Relaxed point defects in Sc6WO12 (R-3)

Each is one defect in a periodic cell, named by the atoms that it adds and removes. Nearby atoms may have rearranged, and its site needn't be the most stable one. Unless it was free, the lattice is the bulk crystal's, which may come from another functional.

Mo in place of one Sc atom (MoO72Sc35W6, atomic moments summing to 2.9 μB), loosely relaxed in HSE06:
114
Lattice="0 -10.6712 -2.9095 -9.2415 -5.3356 2.9095 -9.2415 0 -8.7285" pbc="T T T"
O -10.819 -10.453 -10.582
O -12.744 -11.753 -9.265
O -8.463 -7.085 -9.256
O -11.121 -5.138 -9.236
Sc -14.717 -11.347 -8.972
Sc -10.548 -7.067 -8.94
Sc -10.08 -3.326 -8.926
Sc -11.396 -10.356 -8.487
Sc -7.915 -8.961 -8.49
O -10.375 -12.151 -8.164
O -16.599 -10.867 -8.198
O -7.337 -10.885 -8.199
O -11.97 -2.838 -8.196
O -9.991 -8.908 -8.102
O -17.516 -14.721 -7.674
O -13.229 -9.472 -7.658
O -15.455 -7.83 -7.677
O -6.204 -7.844 -7.676
O -12.934 -6.703 -7.686
O -8.599 -1.458 -7.701
O -14.814 -14.623 -6.878
O -12.272 -13.513 -6.879
O -14.515 -11.874 -6.869
O -10.293 -6.744 -6.821
O -7.648 -5.595 -6.843
O -9.862 -3.742 -6.827
O -8.481 -12.415 -6.361
O -8.139 -9.198 -6.358
O -13.074 -4.385 -6.36
O -6.516 -2.476 -6.377
O -11.055 -10.372 -6.31
O -17.365 -9.132 -6.349
Sc -7.072 -10.991 -6.06
Sc -16.337 -10.94 -6.051
Sc -15.158 -4.399 -6.074
Sc -11.689 -2.901 -6.06
Sc -10.553 -12.373 -6.045
Mo -10.026 -8.602 -5.981
Sc -5.973 -4.409 -6.036
W -13.858 -13.345 -5.834
W -9.249 -5.333 -5.818
Sc -13.013 -9.982 -5.562
Sc -3.776 -9.995 -5.582
Sc -6.795 -7.751 -5.595
Sc -16.006 -7.75 -5.58
Sc -12.537 -6.257 -5.598
Sc -8.429 -2.037 -5.604
O -14.984 -9.566 -5.272
O -5.744 -9.57 -5.289
O -11.953 -8.19 -5.278
O -14.637 -6.266 -5.303
O -5.404 -6.281 -5.286
O -8.72 -7.059 -4.872
O -13.214 -14.794 -4.771
O -12.877 -12.031 -4.805
O -10.84 -5.147 -4.781
O -8.191 -4.03 -4.79
O -7.655 -10.875 -3.955
O -9.912 -9.242 -4.034
O -5.542 -3.964 -3.956
O -5.23 -1.203 -3.977
O -10.213 -11.971 -3.947
O -6.521 -7.811 -3.462
O -12.747 -6.459 -3.452
O -13.094 -9.734 -3.44
O -3.844 -9.727 -3.444
O -3.494 -6.452 -3.447
Sc -10.101 -14.023 -3.163
Sc -5.927 -9.736 -3.159
Sc -14.721 -6.028 -3.169
Sc -5.461 -6.019 -3.16
Sc -11.721 -8.266 -3.138
Sc -2.461 -8.262 -3.144
W -9.242 -10.697 -2.899
W -4.609 -2.666 -2.911
Sc -6.771 -13.076 -2.691
Sc -12.566 -11.603 -2.681
Sc -3.314 -11.585 -2.664
Sc -8.392 -7.327 -2.703
Sc -11.394 -5.079 -2.681
Sc -2.143 -5.068 -2.656
Sc -7.953 -3.606 -2.709
O -11.97 -13.531 -2.375
O -5.405 -11.599 -2.381
O -10.351 -6.889 -2.387
O -1.115 -6.875 -2.363
O -7.354 -5.537 -2.4
O -10.037 -3.59 -2.392
O -8.616 -12.135 -1.859
O -10.834 -10.455 -1.872
O -8.305 -9.37 -1.893
O -3.978 -4.133 -1.852
O -6.227 -2.461 -1.892
O -3.673 -1.376 -1.854
O -9.865 -14.513 -1.051
O -5.256 -6.554 -1.067
O -5.583 -9.291 -1.048
O -12.253 -8.182 -1.041
O -3.003 -8.217 -1.013
O -0.967 -1.266 -1.047
O -6.525 -13.146 -0.551
O -8.132 -3.786 -0.552
O -8.455 -7.074 -0.543
O -11.137 -5.149 -0.543
Sc -7.097 -5.587 -0.261
Sc -10.532 -7.071 -0.244
W -4.629 -8.002 0.006
Sc -7.944 -8.94 0.241
Sc -3.762 -4.638 0.244
Sc -8.395 -12.677 0.256
O -10.016 -8.929 0.545
O -5.735 -4.21 0.515
O -7.653 -5.504 1.841
W -9.237 -5.328 2.898

Mo in place of one Sc atom (MoO72Sc35W6, charge -1, atomic moments summing to 1.8 μB), relaxed in HSE06:
114
Lattice="0 -10.6712 -2.9095 -9.2415 -5.3356 2.9095 -9.2415 0 -8.7285" pbc="T T T"
O -10.827 -10.523 -10.564
O -8.479 -7.087 -9.266
O -12.756 -11.794 -9.244
Sc -14.73 -11.38 -8.967
Sc -10.559 -7.069 -8.959
Sc -10.072 -3.33 -8.96
W -13.86 -8.012 -8.725
W -9.24 -0.005 -8.721
Sc -11.415 -10.392 -8.488
Sc -7.948 -8.948 -8.478
O -10.353 -12.186 -8.174
O -16.61 -10.888 -8.213
O -7.343 -10.875 -8.194
O -11.95 -2.852 -8.178
O -10.03 -8.929 -8.133
O -17.546 -14.73 -7.659
O -13.235 -9.467 -7.651
O -15.449 -7.799 -7.691
O -6.233 -7.848 -7.69
O -12.879 -6.716 -7.7
O -8.59 -1.481 -7.692
O -14.809 -14.638 -6.884
O -14.516 -11.882 -6.873
O -10.213 -6.483 -6.908
O -7.651 -5.515 -6.899
O -12.263 -13.526 -6.848
O -9.826 -3.771 -6.824
O -8.457 -12.431 -6.351
O -8.109 -9.154 -6.351
O -17.362 -9.126 -6.376
O -13.05 -4.407 -6.352
O -6.503 -2.47 -6.37
O -11.178 -10.522 -6.325
Sc -16.352 -10.943 -6.076
Sc -15.138 -4.417 -6.077
Sc -10.518 -12.428 -6.026
Sc -7.078 -10.969 -6.043
Mo -10.085 -8.845 -5.971
Sc -5.951 -4.406 -6.045
Sc -11.681 -2.916 -6.043
W -13.867 -13.352 -5.817
W -9.233 -5.336 -5.831
Sc -13.054 -10.001 -5.562
Sc -6.748 -7.757 -5.583
Sc -16.01 -7.746 -5.585
Sc -12.515 -6.277 -5.587
Sc -8.403 -2.025 -5.593
Sc -3.764 -9.993 -5.549
O -14.999 -9.556 -5.289
O -5.736 -9.574 -5.276
O -11.974 -8.226 -5.294
O -14.619 -6.28 -5.306
O -5.399 -6.272 -5.297
O -13.24 -14.815 -4.759
O -12.971 -12.055 -4.758
O -8.553 -6.775 -4.783
O -8.203 -4.041 -4.792
O -10.796 -5.131 -4.746
O -5.546 -3.968 -3.953
O -5.25 -1.213 -3.966
O -10.324 -11.987 -3.936
O -7.616 -10.924 -3.939
O -9.847 -9.046 -3.897
O -6.502 -7.826 -3.465
O -12.732 -6.451 -3.459
O -13.095 -9.729 -3.448
O -3.854 -9.744 -3.416
O -3.502 -6.448 -3.449
Sc -14.706 -6.015 -3.158
Sc -5.475 -6.035 -3.174
Sc -10.063 -13.959 -3.113
Sc -5.981 -9.761 -3.122
Sc -11.69 -8.275 -3.126
Sc -2.494 -8.257 -3.14
W -9.243 -10.685 -2.907
W -4.613 -2.672 -2.904
Sc -6.806 -13.085 -2.685
Sc -12.515 -11.595 -2.689
Sc -3.333 -11.605 -2.653
Sc -8.416 -7.388 -2.703
Sc -2.145 -5.061 -2.689
Sc -7.929 -3.638 -2.684
Sc -11.39 -5.069 -2.643
O -5.408 -11.628 -2.357
O -1.13 -6.878 -2.373
O -7.331 -5.555 -2.383
O -10.005 -3.61 -2.36
O -11.98 -13.537 -2.344
O -10.356 -6.848 -2.347
O -8.654 -12.29 -1.907
O -10.873 -10.425 -1.883
O -8.175 -9.371 -1.887
O -6.218 -2.499 -1.871
O -3.962 -4.129 -1.848
O -3.681 -1.38 -1.839
O -5.231 -6.566 -1.075
O -9.896 -14.542 -1.016
O -5.552 -9.314 -1.031
O -12.26 -8.167 -1.036
O -3.001 -8.238 -1.025
O -0.955 -1.287 -1.046
O -8.119 -3.837 -0.55
O -6.529 -13.174 -0.539
O -8.456 -7.08 -0.539
O -11.139 -5.129 -0.51
O -1.872 -5.13 -0.535
Sc -7.077 -5.619 -0.257
Sc -10.528 -7.049 -0.234
Sc -8.419 -12.694 0.206
Sc -7.94 -8.95 0.2
Sc -3.744 -4.65 0.243
O -10.013 -8.928 0.526
O -5.717 -4.234 0.528
O -7.653 -5.509 1.861

Cl in place of one O atom (ClO71Sc36W6, charge +1), loosely relaxed in r2SCAN:
114
Lattice="0 -10.6712 -2.9095 -9.2415 -5.3356 2.9095 -9.2415 0 -8.7285" pbc="T T T"
O -10.849 -10.498 -10.601
O -12.748 -11.833 -9.269
O -15.702 -13.142 -9.231
O -8.441 -7.063 -9.229
Sc -14.689 -11.331 -8.951
Sc -10.556 -7.044 -9.03
Sc -10.08 -3.325 -8.971
Sc -11.414 -10.453 -8.54
Sc -7.877 -8.932 -8.518
O -10.033 -8.946 -8.335
O -10.375 -12.229 -8.176
O -16.573 -10.877 -8.171
O -7.382 -10.869 -8.177
O -11.971 -2.876 -8.204
O -17.5 -14.742 -7.692
O -13.236 -9.488 -7.71
O -15.454 -7.773 -7.688
O -6.192 -7.765 -7.655
O -12.872 -6.722 -7.696
O -8.627 -1.489 -7.681
O -12.27 -13.596 -6.853
O -10.188 -6.578 -6.924
O -7.639 -5.497 -6.882
O -9.847 -3.806 -6.872
O -14.886 -14.595 -6.831
O -14.452 -11.834 -6.845
O -11.142 -10.46 -6.408
O -17.358 -9.125 -6.359
O -8.179 -9.072 -6.411
Sc -10.189 -8.611 -6.354
O -13.104 -4.397 -6.361
O -6.514 -2.461 -6.351
O -8.488 -12.39 -6.333
Sc -7.136 -10.913 -6.06
Sc -5.935 -4.395 -6.059
Sc -11.698 -2.963 -6.058
Sc -10.575 -12.39 -6.041
Sc -16.304 -10.918 -6.037
Sc -15.184 -4.405 -6.037
W -13.855 -13.326 -5.804
W -9.231 -5.3 -5.822
Sc -13.012 -9.997 -5.595
Sc -3.813 -10.015 -5.576
Sc -16.022 -7.723 -5.584
Sc -6.794 -7.713 -5.575
Sc -12.577 -6.248 -5.61
Sc -8.42 -2.013 -5.586
O -14.962 -9.519 -5.286
O -5.794 -9.547 -5.267
O -12.007 -8.173 -5.325
O -14.654 -6.254 -5.276
O -5.391 -6.27 -5.288
O -12.819 -12.055 -4.786
O -10.849 -5.13 -4.807
O -8.281 -4.009 -4.769
O -13.263 -14.8 -4.741
O -8.548 -6.682 -4.742
Cl -9.743 -9.059 -4.029
O -5.584 -3.939 -3.979
O -10.138 -11.98 -3.919
O -7.628 -11.012 -3.88
O -5.26 -1.18 -3.946
O -3.492 -6.456 -3.454
O -12.797 -6.383 -3.452
O -13.073 -9.736 -3.441
O -3.866 -9.74 -3.447
O -6.532 -7.805 -3.423
Sc -2.47 -8.279 -3.163
Sc -10.107 -14.094 -3.147
Sc -5.947 -9.747 -3.128
Sc -11.888 -8.127 -3.111
Sc -14.764 -5.981 -3.14
Sc -5.45 -5.995 -3.15
W -4.641 -2.671 -2.899
Sc -6.692 -13.143 -2.665
Sc -12.55 -11.613 -2.677
Sc -3.312 -11.617 -2.683
W -9.12 -10.968 -2.675
Sc -2.152 -5.055 -2.678
Sc -11.425 -5.007 -2.692
Sc -7.945 -3.582 -2.658
Sc -8.374 -7.241 -2.64
O -11.982 -13.545 -2.389
O -5.385 -11.613 -2.366
O -1.076 -6.891 -2.392
O -10.389 -6.83 -2.388
O -7.327 -5.498 -2.368
O -10.022 -3.594 -2.371
O -4.005 -4.157 -1.868
O -3.652 -1.397 -1.866
O -10.757 -10.589 -1.832
O -8.236 -9.53 -1.823
O -6.204 -2.505 -1.845
O -8.574 -12.404 -1.746
O -9.915 -14.588 -1.065
O -3.048 -8.176 -1.091
O -5.245 -6.52 -1.063
O -0.967 -1.305 -1.067
O -5.61 -9.282 -1.045
O -12.257 -8.234 -1.046
O -8.464 -7.088 -0.556
O -1.888 -5.13 -0.566
O -11.173 -5.157 -0.543
O -8.121 -3.813 -0.524
Sc -10.566 -7.084 -0.256
Sc -7.071 -5.629 -0.224
W -4.618 -8 -0.018
W -0.012 -0.023 -0.017
Sc -3.762 -4.677 0.229
Sc -7.912 -8.945 0.257
Sc -8.333 -12.711 0.358
O -10.001 -8.942 0.518
O -5.724 -4.24 0.541
O -7.654 -5.545 1.856

Cl in place of one O atom (ClO71Sc36W6, charge +1), relaxed in HSE06:
114
Lattice="0 -10.6712 -2.9095 -9.2415 -5.3356 2.9095 -9.2415 0 -8.7285" pbc="T T T"
O -10.844 -10.514 -10.601
O -12.747 -11.824 -9.271
O -15.704 -13.146 -9.235
O -8.431 -7.068 -9.232
Sc -14.691 -11.338 -8.955
Sc -10.546 -7.043 -9.035
Sc -10.083 -3.332 -8.973
Sc -11.406 -10.46 -8.538
Sc -7.885 -8.935 -8.513
O -10.041 -8.94 -8.329
O -10.375 -12.237 -8.172
O -16.566 -10.873 -8.166
O -7.376 -10.865 -8.172
O -11.967 -2.874 -8.203
O -17.513 -14.736 -7.692
O -13.225 -9.477 -7.712
O -15.45 -7.785 -7.69
O -6.187 -7.781 -7.652
O -12.883 -6.719 -7.698
O -8.618 -1.479 -7.679
O -12.274 -13.586 -6.853
O -10.172 -6.585 -6.926
O -7.642 -5.484 -6.881
O -9.857 -3.815 -6.871
O -14.876 -14.6 -6.831
O -14.461 -11.843 -6.844
O -11.146 -10.462 -6.408
O -17.358 -9.117 -6.362
O -8.18 -9.068 -6.41
Sc -10.192 -8.614 -6.353
O -13.098 -4.402 -6.365
O -6.521 -2.465 -6.352
O -8.482 -12.393 -6.333
Sc -7.142 -10.907 -6.06
Sc -5.929 -4.394 -6.061
Sc -11.704 -2.957 -6.061
Sc -10.568 -12.389 -6.042
Sc -16.308 -10.909 -6.037
Sc -15.175 -4.403 -6.041
W -13.856 -13.327 -5.804
W -9.233 -5.302 -5.824
Sc -13.01 -9.988 -5.594
Sc -3.81 -10.008 -5.577
Sc -16.018 -7.728 -5.583
Sc -6.79 -7.722 -5.571
Sc -12.588 -6.249 -5.608
Sc -8.418 -2.009 -5.583
O -5.794 -9.555 -5.264
O -14.962 -9.524 -5.282
O -12.001 -8.168 -5.319
O -5.399 -6.267 -5.285
O -14.661 -6.25 -5.274
O -12.831 -12.05 -4.789
O -10.847 -5.146 -4.81
O -8.298 -4.005 -4.769
O -13.254 -14.792 -4.742
O -8.543 -6.677 -4.747
Cl -9.74 -9.053 -4.016
O -5.572 -3.941 -3.979
O -10.124 -11.981 -3.916
O -7.628 -10.999 -3.878
O -5.27 -1.191 -3.945
O -3.858 -9.743 -3.452
O -12.8 -6.378 -3.455
O -3.493 -6.447 -3.459
O -13.067 -9.737 -3.443
O -6.539 -7.809 -3.424
Sc -2.473 -8.271 -3.166
Sc -5.455 -6 -3.151
Sc -10.111 -14.101 -3.145
Sc -5.937 -9.745 -3.129
Sc -11.895 -8.12 -3.108
Sc -14.768 -5.988 -3.142
W -4.643 -2.671 -2.9
Sc -6.688 -13.149 -2.664
Sc -12.56 -11.615 -2.678
Sc -3.319 -11.619 -2.682
W -9.113 -10.969 -2.677
Sc -2.145 -5.062 -2.676
Sc -11.422 -5.015 -2.691
Sc -7.956 -3.583 -2.654
Sc -8.376 -7.234 -2.647
O -11.977 -13.541 -2.387
O -5.391 -11.612 -2.365
O -1.072 -6.897 -2.39
O -10.391 -6.837 -2.386
O -7.327 -5.497 -2.368
O -10.032 -3.591 -2.365
O -3.994 -4.149 -1.872
O -3.666 -1.393 -1.868
O -10.753 -10.597 -1.839
O -8.246 -9.535 -1.822
O -6.201 -2.521 -1.845
O -8.565 -12.395 -1.74
O -9.925 -14.599 -1.062
O -3.051 -8.162 -1.093
O -5.255 -6.527 -1.063
O -0.95 -1.311 -1.066
O -5.595 -9.285 -1.044
O -12.262 -8.215 -1.044
O -8.458 -7.092 -0.565
O -1.892 -5.134 -0.568
O -11.178 -5.16 -0.545
O -8.123 -3.806 -0.525
Sc -10.559 -7.084 -0.259
Sc -7.077 -5.622 -0.227
W -4.617 -7.999 -0.019
W -0.01 -0.024 -0.016
Sc -3.76 -4.672 0.228
Sc -7.919 -8.946 0.257
Sc -8.324 -12.707 0.361
O -10.007 -8.939 0.519
O -5.725 -4.246 0.542
O -7.656 -5.533 1.856

Cl in place of one O atom (ClO71Sc36W6, atomic moments summing to 1 μB), relaxed in HSE06:
114
Lattice="0 -10.6712 -2.9095 -9.2415 -5.3356 2.9095 -9.2415 0 -8.7285" pbc="T T T"
O -10.845 -10.536 -10.584
O -12.745 -11.837 -9.259
O -8.432 -7.065 -9.258
O -15.701 -13.147 -9.229
Sc -10.532 -7.042 -9.056
Sc -14.69 -11.348 -8.955
Sc -10.087 -3.34 -8.975
Sc -11.395 -10.482 -8.526
Sc -7.875 -8.928 -8.539
O -10.038 -8.948 -8.344
O -10.378 -12.253 -8.155
O -16.559 -10.864 -8.176
O -7.387 -10.868 -8.173
O -11.971 -2.883 -8.197
O -17.526 -14.722 -7.714
O -13.194 -9.469 -7.704
O -15.439 -7.795 -7.691
O -6.195 -7.775 -7.663
O -12.872 -6.717 -7.682
O -8.615 -1.475 -7.669
O -14.468 -11.855 -6.859
O -10.143 -6.591 -6.937
O -7.635 -5.476 -6.886
O -9.855 -3.816 -6.866
O -14.9 -14.607 -6.83
O -12.281 -13.603 -6.848
O -11.132 -10.467 -6.396
O -17.362 -9.12 -6.357
O -8.174 -9.053 -6.429
Sc -10.188 -8.616 -6.373
O -13.104 -4.406 -6.359
O -6.522 -2.47 -6.353
O -8.492 -12.393 -6.309
Sc -16.313 -10.91 -6.052
Sc -7.158 -10.897 -6.05
Sc -5.906 -4.4 -6.075
Sc -11.697 -2.971 -6.055
Sc -10.573 -12.401 -5.984
Sc -15.185 -4.403 -6.047
W -13.862 -13.334 -5.811
W -9.223 -5.31 -5.821
Sc -13.002 -9.978 -5.602
Sc -3.824 -10.014 -5.56
Sc -16.028 -7.729 -5.585
Sc -6.768 -7.713 -5.576
Sc -12.596 -6.253 -5.596
Sc -8.424 -2.013 -5.575
O -5.807 -9.554 -5.258
O -14.957 -9.523 -5.297
O -11.98 -8.166 -5.319
O -14.664 -6.253 -5.268
O -5.376 -6.264 -5.308
O -12.859 -12.046 -4.807
O -10.849 -5.163 -4.817
O -8.304 -3.999 -4.768
O -13.274 -14.8 -4.745
O -8.517 -6.657 -4.736
Cl -9.68 -9.019 -4.043
O -5.562 -3.936 -3.996
O -10.286 -12.077 -3.85
O -7.619 -11.016 -3.871
O -5.291 -1.182 -3.931
O -13.057 -9.734 -3.466
O -3.476 -6.438 -3.481
O -3.874 -9.755 -3.431
O -6.498 -7.791 -3.439
O -12.799 -6.403 -3.442
Sc -2.499 -8.274 -3.165
Sc -5.435 -5.993 -3.173
Sc -10.106 -14.059 -3.127
Sc -5.988 -9.75 -3.104
Sc -11.863 -8.144 -3.095
Sc -14.771 -5.994 -3.133
W -4.654 -2.668 -2.894
Sc -6.752 -13.115 -2.665
Sc -12.48 -11.62 -2.716
Sc -3.337 -11.624 -2.67
W -9.153 -10.897 -2.705
Sc -2.144 -5.058 -2.693
Sc -11.42 -5.033 -2.675
Sc -7.963 -3.604 -2.656
Sc -8.343 -7.273 -2.615
O -12.022 -13.569 -2.363
O -5.4 -11.619 -2.352
O -1.083 -6.887 -2.411
O -10.37 -6.846 -2.38
O -7.299 -5.506 -2.37
O -10.028 -3.618 -2.377
O -10.796 -10.465 -1.873
O -3.992 -4.156 -1.884
O -8.588 -12.441 -1.792
O -8.144 -9.43 -1.815
O -6.208 -2.543 -1.842
O -3.683 -1.398 -1.85
O -9.962 -14.625 -1.056
O -3.035 -8.143 -1.09
O -5.231 -6.517 -1.055
O -0.954 -1.323 -1.057
O -5.537 -9.29 -1.041
O -12.276 -8.173 -1.043
O -1.896 -5.136 -0.572
O -8.461 -7.059 -0.538
O -11.196 -5.16 -0.546
O -8.131 -3.835 -0.546
Sc -10.557 -7.067 -0.252
Sc -7.07 -5.604 -0.232
W -4.606 -7.995 -0.017
W -0.018 -0.024 -0.012
Sc -7.925 -8.941 0.223
Sc -3.772 -4.676 0.227
Sc -8.334 -12.679 0.288
O -10.01 -8.933 0.517
O -5.732 -4.229 0.545
O -7.658 -5.541 1.862

F in place of one O atom (FO143Sc72W12, charge +1), loosely relaxed in r2SCAN:
228
Lattice="-4.6208 13.339 -2.9095 -9.2415 -10.6712 -2.9095 0 5.3356 14.5474" pbc="T T T"
O -13.242 1.185 -4.774
O -12.874 3.952 -4.77
O -9.839 6.823 -3.964
O -10.296 4.072 -3.895
O -11.135 0.194 -3.448
Sc -10.541 -1.728 -3.154
Sc -10.082 1.982 -3.149
W -9.189 5.363 -2.908
Sc -8.398 -7.339 -2.685
Sc -7.922 -3.604 -2.674
Sc -6.761 2.925 -2.666
Sc -12.316 4.417 -2.744
Sc -8.388 8.69 -2.678
O -10.353 -6.842 -2.375
O -7.35 -5.537 -2.366
O -10.009 -3.588 -2.372
O -5.728 1.126 -2.369
O -11.968 2.459 -2.386
O -5.396 4.412 -2.379
O -7.338 10.482 -2.371
O -6.213 -2.458 -1.858
O -8.602 3.868 -1.867
O -8.23 6.622 -1.865
O -10.796 5.594 -1.85
O -10.217 -1.26 -1.057
O -5.589 6.734 -1.051
O -7.644 -0.203 -1.049
O -9.853 1.498 -1.046
O -3.014 7.788 -1.042
O -5.222 9.499 -1.048
O -12.739 4.233 -0.624
O -8.465 -7.1 -0.52
O -8.122 -3.799 -0.531
O -3.834 0.941 -0.522
O -6.509 2.869 -0.531
O -3.5 4.214 -0.53
O -8.46 8.935 -0.541
Sc -11.707 2.408 -0.252
Sc -7.081 -5.606 -0.237
Sc -10.075 -3.296 -0.246
Sc -5.928 0.937 -0.236
Sc -2.459 2.411 -0.224
Sc -5.462 4.676 -0.246
Sc -7.066 10.382 -0.233
W -9.236 0.009 -0.001
W -4.612 8.008 0.002
Sc -6.775 -2.398 0.235
Sc -3.3 -0.931 0.224
Sc -8.396 3.335 0.236
Sc -11.396 5.616 0.228
Sc -2.163 5.638 0.212
Sc -7.92 7.079 0.249
Sc -3.783 11.331 0.23
O -5.735 -4.21 0.53
O -5.39 -0.931 0.534
O -10.361 3.805 0.523
O -7.343 5.145 0.534
O -10.011 7.078 0.533
O -5.747 11.817 0.53
O -8.636 -1.495 1.043
O -10.834 0.22 1.047
O -6.215 8.227 1.043
O -1.586 0.206 1.071
O -8.25 1.278 1.051
O -4.005 6.524 1.054
O -3.642 9.287 1.051
O -9.875 -3.881 1.839
O -12.279 2.487 1.842
O -7.64 -5.542 1.862
O -5.562 1.399 1.854
O -2.957 2.447 1.915
O -5.219 4.142 1.854
O -7.642 10.47 1.854
O -6.517 -2.473 2.371
O -3.506 -1.134 2.381
O -8.461 3.604 2.372
O -11.138 5.541 2.365
O -1.888 5.554 2.369
O -8.121 6.887 2.375
O -3.851 11.616 2.368
Sc -1.315 3.679 2.648
Sc -5.924 -4.401 2.666
Sc -5.475 -0.666 2.665
Sc -10.559 3.613 2.664
Sc -7.087 5.082 2.668
Sc -10.087 7.344 2.669
Sc -5.94 11.64 2.676
W -9.244 -5.332 2.895
W -4.616 2.678 2.917
Sc -8.388 -1.993 3.148
Sc -2.216 0.238 3.121
Sc -11.378 0.259 3.148
Sc -7.938 1.741 3.15
Sc -13.022 5.998 3.142
Sc -6.778 8.293 3.144
Sc -3.311 9.754 3.145
Sc -3.779 6.021 3.154
O -10.352 -1.55 3.438
O -7.349 -0.188 3.432
O -10.019 1.747 3.439
F -0.718 1.703 3.364
O -5.738 6.473 3.438
O -11.973 7.806 3.435
O -2.726 7.821 3.441
O -5.399 9.765 3.439
O -8.652 -6.867 3.929
O -8.234 11.976 3.925
O -8.271 -4.082 3.954
O -4 1.173 3.961
O -6.194 2.873 3.965
O -12.869 3.944 3.964
O -3.636 3.962 3.96
O -8.618 9.204 3.96
O -0.945 4.006 4.74
O -5.596 -3.94 4.768
O -5.25 -1.193 4.752
O -10.213 4.066 4.765
O -7.643 5.13 4.763
O -9.854 6.828 4.765
O -5.594 12.084 4.77
O -5.234 14.856 4.805
O -1.831 0.272 5.245
O -8.452 -1.741 5.274
O -11.123 0.198 5.28
O -8.117 1.544 5.28
O -13.083 6.269 5.281
O -3.853 6.278 5.285
O -6.511 8.21 5.278
O -3.501 9.553 5.284
Sc -10.547 -1.734 5.583
Sc -7.072 -0.267 5.578
Sc -10.081 2.011 5.579
Sc -5.945 6.28 5.581
Sc -11.698 7.733 5.575
Sc -2.473 7.741 5.577
Sc -5.467 10.008 5.569
Sc -0.78 2.062 5.719
W -4.616 -2.658 5.811
W -9.238 5.341 5.815
W -4.604 13.327 5.847
Sc -7.923 12.414 6.048
Sc -7.917 -3.599 6.062
Sc -3.746 0.692 6.06
Sc -6.775 2.939 6.065
Sc -12.541 4.408 6.061
Sc -3.326 4.413 6.064
Sc -8.398 8.673 6.055
O -5.719 1.131 6.346
O -7.346 10.482 6.344
O -10.005 -3.594 6.351
O -11.964 2.474 6.354
O -2.712 2.496 6.367
O -5.403 4.413 6.354
O -10.358 9.132 6.362
O -6.2 -2.447 6.872
O -8.621 3.858 6.865
O -1.595 5.524 6.851
O -10.83 5.554 6.867
O -8.256 6.622 6.861
O -3.987 11.856 6.87
O -6.204 13.548 6.874
O -10.211 -1.273 7.676
O -7.639 -0.2 7.672
O -9.849 1.491 7.676
O -5.599 6.734 7.681
O -12.27 7.798 7.679
O -3.016 7.789 7.682
O -5.226 9.496 7.672
O -8.115 -3.793 8.192
O -3.834 0.942 8.196
O -6.508 2.865 8.193
O -3.509 4.224 8.2
O -8.467 8.948 8.202
O -8.116 12.22 8.19
Sc -10.075 -3.32 8.493
Sc -5.923 0.937 8.485
Sc -11.693 2.401 8.491
Sc -2.471 2.422 8.51
Sc -5.47 4.679 8.493
Sc -10.557 8.947 8.498
Sc -7.07 10.41 8.466
W -9.231 0.005 8.722
W -13.854 8.006 8.727
W -4.617 8.007 8.729
Sc -6.77 -2.395 8.968
Sc -8.391 3.333 8.966
Sc -11.392 5.611 8.963
Sc -2.158 5.623 8.966
Sc -7.92 7.076 8.962
Sc -3.764 11.334 8.977
Sc -6.772 13.62 8.969
O -5.386 -0.927 9.259
O -10.352 3.802 9.261
O -1.116 3.817 9.264
O -7.352 5.144 9.262
O -10.013 7.088 9.268
O -5.729 11.804 9.26
O -5.391 15.089 9.267
O -8.618 -1.485 9.771
O -10.832 0.214 9.769
O -8.26 1.276 9.779
O -4.002 6.53 9.785
O -6.211 8.222 9.778
O -3.635 9.285 9.776
O -5.595 1.394 10.592
O -3.019 2.467 10.595
O -5.237 4.154 10.587
O -7.647 10.465 10.567
O -6.506 -2.465 11.107
O -8.456 3.599 11.102
O -1.883 5.547 11.106
O -8.117 6.88 11.103
O -3.835 11.606 11.105
O -6.504 13.542 11.104
O -3.495 14.882 11.105
Sc -5.46 -0.66 11.397
Sc -1.308 3.613 11.395
Sc -7.077 5.067 11.397
Sc -5.908 11.618 11.396
Sc -5.453 15.352 11.4
W -4.621 2.674 11.638
Sc -3.763 6.01 11.883
Sc -3.299 9.738 11.874
O -2.717 7.814 12.183
O -3.996 1.191 12.688
O -3.643 3.955 12.688
O -0.983 4.077 13.501
O -0.613 6.839 13.518
